Relaxed crystal structures

NdOsCl (P-3m1), relaxed in vdW-DF-cx:
{"group": "P-3m1", "cell": {"a": 4.146, "c": 10.532}, "sites": [["Nd", "2c", 0, 0, 0.2013], ["Os", "2d", "1/3", "2/3", 0.0166], ["Cl", "2d", "1/3", "2/3", 0.6402]]}

NdRuCl (P-3m1), relaxed in vdW-DF-cx:
{"group": "P-3m1", "cell": {"a": 4.132, "c": 10.446}, "sites": [["Nd", "2c", 0, 0, 0.1979], ["Ru", "2d", "1/3", "2/3", 0.0129], ["Cl", "2d", "1/3", "2/3", 0.6418]]}

NdOsBr (P-3m1), relaxed in vdW-DF-cx:
{"group": "P-3m1", "cell": {"a": 4.165, "c": 11.06}, "sites": [["Nd", "2c", 0, 0, 0.1899], ["Os", "2d", "1/3", "2/3", 0.0151], ["Br", "2d", "1/3", "2/3", 0.6404]]}

NdOsI (P-3m1), relaxed in vdW-DF-cx:
{"group": "P-3m1", "cell": {"a": 4.216, "c": 11.774}, "sites": [["Nd", "2c", 0, 0, 0.1741], ["Os", "2d", "1/3", "2/3", 0.0104], ["I", "2d", "1/3", "2/3", 0.6436]]}

NdRuBr (P-3m1), relaxed in vdW-DF-cx:
{"group": "P-3m1", "cell": {"a": 4.165, "c": 10.949}, "sites": [["Nd", "2c", 0, 0, 0.1858], ["Ru", "2d", "1/3", "2/3", 0.0091], ["Br", "2d", "1/3", "2/3", 0.6428]]}

NdCBr (C2/m), relaxed in vdW-DF-cx:
{"group": "C2/m", "cell": {"a": 7.209, "b": 3.9, "c": 10.082, "beta": 94.56}, "sites": [["Nd", "4i", 0.1426, 0, 0.152], ["C", "4i", 0.4273, 0, 0.0365], ["Br", "4i", 0.8251, 0, 0.3425]]}

NdCI (C2/m), relaxed in vdW-DF-cx:
{"group": "C2/m", "cell": {"a": 7.431, "b": 4.003, "c": 10.645, "beta": 93.74}, "sites": [["Nd", "4i", 0.1427, 0, 0.1371], ["C", "4i", 0.4249, 0, 0.0301], ["I", "4i", 0.8259, 0, 0.3389]]}

NdRuBr (C2/m), relaxed in vdW-DF-cx:
{"group": "C2/m", "cell": {"a": 7.079, "b": 4.236, "c": 10.978, "beta": 91.25}, "sites": [["Nd", "4i", 0.0052, 0, 0.1864], ["Ru", "4i", 0.3204, 0, 0.009], ["Br", "4i", 0.3327, 0, 0.6425]]}

NdOsI (P-3m1), relaxed in optB88-vdW:
{"group": "P-3m1", "cell": {"a": 4.258, "c": 11.86}, "sites": [["Nd", "2c", 0, 0, 0.1739], ["Os", "2d", "1/3", "2/3", 0.01], ["I", "2d", "1/3", "2/3", 0.6437]]}
